Relaxed crystal structures

UCCl (C2/m), relaxed in r2SCAN+rVV10:
{"group": "C2/m", "cell": {"a": 7.178, "b": 3.6, "c": 9.283, "beta": 94.03}, "sites": [["U", "4i", 0.1492, 0, 0.1526], ["C", "4i", 0.421, 0, 0.039], ["Cl", "4i", 0.165, 0, 0.6547]]}

Eu2PBr2 (P-3m1), relaxed in r2SCAN+rVV10:
{"group": "P-3m1", "cell": {"a": 4.21, "c": 9.873}, "sites": [["Eu", "2d", "1/3", "2/3", 0.1684], ["P", "1a", 0, 0, 0], ["Br", "2d", "1/3", "2/3", 0.6559]]}

Cd2CoBr6 (P-31m), relaxed in r2SCAN+rVV10:
{"group": "P-31m", "cell": {"a": 6.768, "c": 6.218}, "sites": [["Cd", "2c", "1/3", "2/3", 0], ["Co", "1a", 0, 0, 0], ["Br", "6k", 0.3146, 0, 0.2426]]}

LiTi2Cl6 (P-31m), relaxed in r2SCAN+rVV10:
{"group": "P-31m", "cell": {"a": 6.152, "c": 5.852}, "sites": [["Li", "1a", 0, 0, 0], ["Ti", "2c", "1/3", "2/3", 0], ["Cl", "6k", 0.3362, 0, 0.2384]]}

ZrF4 (I4/mmm), relaxed in r2SCAN+rVV10:
{"group": "I4/mmm", "cell": {"a": 4.136, "c": 7.696}, "sites": [["Zr", "2a", 0, 0, 0], ["F", "4c", 0, 0.5, 0], ["F", "4e", 0, 0, 0.2524]]}
